Relaxed structures: P-1 HfZrO4(001) [baddeleyite (001)] on I4/mmm Ba4Sb2O(001)

1 cell of HfZrO4(001) on 1 of Ba4Sb2O(001), with [010] along [010]; the film is strained by +2.6% and +1.1% in the plane and −1.9% along its normal. The learned potential PET-MAD placed the film on the substrate, for up to three pairs of terminations. DFT then relaxed up to 6 Å on each side of the interface, with the rest of the substrate held and the rest of the film rigid, and the same atoms of each slab alone.

The interface (12 Ba, 8 Hf, 35 O, 6 Sb and 8 Zr atoms), relaxed in r2SCAN+rVV10:
69
Lattice="5.2513 0 0 0 5.2513 0 0 0 60.48" pbc="T T F"
Ba 0 0.003 6.995
Sb 2.627 2.626 7.562
O 0.005 0.003 9.631
Ba 2.623 0 9.979
Ba 0.003 2.629 9.982
Sb 2.626 2.626 12.616
Ba 0 0 13.216
Ba 2.626 2.626 16.115
Sb 0 0 16.715
Ba 2.626 0 19.223
Ba 0 2.626 19.223
O 2.626 2.626 19.223
Sb 0 0 21.732
Ba 2.626 2.626 22.332
Ba 0 0 25.231
Sb 2.626 2.626 25.831
O 0.004 5.246 28.218
Ba 5.242 2.62 28.308
Ba 2.628 5.241 28.306
Sb 2.599 2.612 30.855
Ba 0.051 0.016 31.339
O 4.316 3.959 33.378
O 1.518 0.824 33.743
Zr 2.834 2.561 34.024
Hf 0.151 4.984 34.715
O 4.194 1.4 34.881
O 1.36 3.351 35.377
O 3.896 3.794 35.907
O 0.829 0.465 36.57
Hf 4.961 2.229 36.779
Zr 2.389 4.494 37.18
O 3.468 1.006 37.459
O 1.233 2.894 38.11
O 3.962 3.325 38.409
O 1.783 5.179 39.135
Zr 2.838 1.722 39.351
Hf 0.2 4.007 39.784
O 4.425 0.55 40.001
O 1.333 2.421 40.753
O 3.902 2.885 40.942
O 0.81 4.757 41.689
Hf 5.034 1.3 41.908
Zr 2.395 3.588 42.342
O 3.453 0.128 42.56
O 1.261 1.969 43.315
O 3.98 2.457 43.508
O 1.795 4.294 44.262
Zr 2.85 0.837 44.478
Hf 0.212 3.122 44.911
O 4.436 4.917 45.128
O 1.345 1.536 45.88
O 3.913 2 46.069
O 0.821 3.872 46.816
Hf 5.045 0.415 47.035
Zr 2.406 2.704 47.469
O 3.464 4.494 47.686
O 1.258 1.114 48.406
O 3.986 1.54 48.716
O 1.758 3.441 49.344
Zr 2.886 5.165 49.653
Hf 0.259 2.22 50.035
O 4.389 3.964 50.357
O 1.414 0.716 50.918
O 3.968 1.038 51.444
O 1.032 3.105 51.87
Hf 5.081 4.668 52.305
Zr 2.382 1.855 52.579
O 3.669 3.485 53.088
O 1.103 0.586 53.458

The strained slab of P-1 HfZrO4(001) [baddeleyite (001)] alone (8 Hf, 32 O and 8 Zr atoms), relaxed in r2SCAN+rVV10:
48
Lattice="5.2513 0 0 0 5.2513 0 0 0 33.6" pbc="T T F"
O 4.151 3.824 6.758
O 1.588 0.907 7.153
Zr 2.874 2.56 7.63
Hf 0.167 4.988 7.916
O 4.221 1.305 8.332
O 1.279 3.365 8.777
O 3.827 3.682 9.291
O 0.833 0.426 9.873
Hf 4.983 2.176 10.178
Zr 2.358 4.484 10.561
O 3.473 0.962 10.859
O 1.253 2.857 11.497
O 3.979 3.292 11.799
O 1.776 5.157 12.524
Zr 2.831 1.7 12.74
Hf 0.193 3.985 13.173
O 4.417 0.528 13.39
O 1.325 2.399 14.142
O 3.894 2.863 14.331
O 0.802 4.735 15.078
Hf 5.026 1.278 15.297
Zr 2.388 3.566 15.731
O 3.445 0.106 15.948
O 1.253 1.947 16.704
O 3.973 2.435 16.896
O 1.787 4.272 17.651
Zr 2.842 0.815 17.867
Hf 0.204 3.1 18.3
O 4.428 4.894 18.517
O 1.337 1.514 19.269
O 3.905 1.978 19.457
O 0.814 3.85 20.205
Hf 5.037 0.393 20.424
Zr 2.399 2.681 20.858
O 3.457 4.472 21.075
O 1.251 1.092 21.795
O 3.978 1.518 22.105
O 1.75 3.419 22.733
Zr 2.878 5.143 23.042
Hf 0.252 2.197 23.424
O 4.381 3.942 23.746
O 1.406 0.694 24.307
O 3.96 1.015 24.833
O 1.024 3.083 25.259
Hf 5.073 4.646 25.694
Zr 2.374 1.833 25.968
O 3.661 3.463 26.477
O 1.096 0.564 26.846

The interface (12 Ba, 8 Hf, 35 O, 6 Sb and 8 Zr atoms), relaxed in r2SCAN+rVV10:
69
Lattice="5.2513 0 0 0 5.2513 0 0 0 60.48" pbc="T T F"
Ba 0 0.003 6.991
Sb 2.627 2.626 7.558
O 0.005 0.003 9.626
Ba 2.623 0 9.975
Ba 0.003 2.629 9.977
Sb 2.626 2.626 12.612
Ba 0 0 13.211
Ba 2.626 2.626 16.111
Sb 0 0 16.711
Ba 2.626 0 19.219
Ba 0 2.626 19.219
O 2.626 2.626 19.219
Sb 0 0 21.727
Ba 2.626 2.626 22.327
Ba 0 0 25.226
Sb 2.626 2.626 25.826
Ba 0.013 2.627 28.325
Ba 2.631 5.25 28.323
O 0.006 5.25 28.297
Sb 2.665 2.626 30.863
Ba 5.228 0.025 31.312
O 0.938 3.952 33.376
O 3.693 0.87 33.745
Hf 2.392 2.571 34.037
Zr 5.06 4.986 34.684
O 1.046 1.401 34.873
O 3.833 3.353 35.363
O 1.347 3.787 35.908
O 4.401 0.435 36.572
Zr 0.289 2.206 36.781
Hf 2.843 4.481 37.184
O 1.788 0.988 37.466
O 3.99 2.894 38.107
O 1.312 3.321 38.408
O 3.463 5.197 39.125
Hf 2.436 1.74 39.344
Zr 5.048 4.029 39.778
O 0.855 0.568 39.995
O 3.914 2.409 40.75
O 1.382 2.897 40.943
O 4.448 4.735 41.698
Zr 0.252 1.278 41.914
Hf 2.865 3.563 42.346
O 1.838 0.106 42.564
O 3.998 1.977 43.315
O 1.315 2.44 43.504
O 3.475 4.312 44.252
Hf 2.447 0.855 44.471
Zr 5.06 3.144 44.905
O 0.866 4.935 45.122
O 3.925 1.524 45.877
O 1.393 2.013 46.07
O 4.459 3.85 46.825
Zr 0.263 0.393 47.041
Hf 2.876 2.678 47.473
O 1.849 4.472 47.691
O 4.029 1.114 48.401
O 1.353 1.534 48.714
O 3.55 3.46 49.332
Hf 2.44 5.178 49.645
Zr 5.055 2.252 50.024
O 0.954 3.975 50.361
O 3.894 0.736 50.906
O 1.395 1.012 51.457
O 4.295 3.106 51.876
Zr 0.282 4.642 52.355
Hf 2.963 1.831 52.555
O 1.682 3.417 53.109
O 4.215 0.571 53.46

The strained slab of P-1 HfZrO4(001) [baddeleyite (001)] alone (8 Hf, 32 O and 8 Zr atoms), relaxed in r2SCAN+rVV10:
48
Lattice="5.2513 0 0 0 5.2513 0 0 0 33.6" pbc="T T F"
O 1.121 3.842 6.747
O 3.651 0.98 7.14
Hf 2.367 2.592 7.66
Zr 5.066 5.016 7.869
O 1.036 1.318 8.329
O 3.949 3.394 8.768
O 1.446 3.685 9.295
O 4.402 0.431 9.869
Zr 0.274 2.168 10.185
Hf 2.894 4.492 10.567
O 1.795 0.959 10.868
O 3.982 2.877 11.498
O 1.305 3.304 11.802
O 3.485 5.193 12.516
Hf 2.458 1.736 12.735
Zr 5.07 4.024 13.169
O 0.877 0.564 13.386
O 3.936 2.405 14.141
O 1.404 2.893 14.334
O 4.47 4.73 15.089
Zr 0.273 1.273 15.305
Hf 2.887 3.558 15.737
O 1.86 0.101 15.955
O 4.019 1.972 16.706
O 1.337 2.436 16.895
O 3.496 4.308 17.643
Hf 2.469 0.851 17.862
Zr 5.081 3.139 18.296
O 0.888 4.93 18.513
O 3.947 1.52 19.268
O 1.415 2.008 19.461
O 4.481 3.845 20.216
Zr 0.285 0.388 20.432
Hf 2.898 2.673 20.864
O 1.871 4.468 21.081
O 4.051 1.109 21.792
O 1.375 1.529 22.105
O 3.572 3.455 22.723
Hf 2.462 5.173 23.036
Zr 5.077 2.247 23.415
O 0.976 3.97 23.752
O 3.915 0.732 24.297
O 1.417 1.007 24.848
O 4.317 3.102 25.267
Zr 0.304 4.638 25.747
Hf 2.985 1.827 25.946
O 1.704 3.413 26.5
O 4.237 0.566 26.852
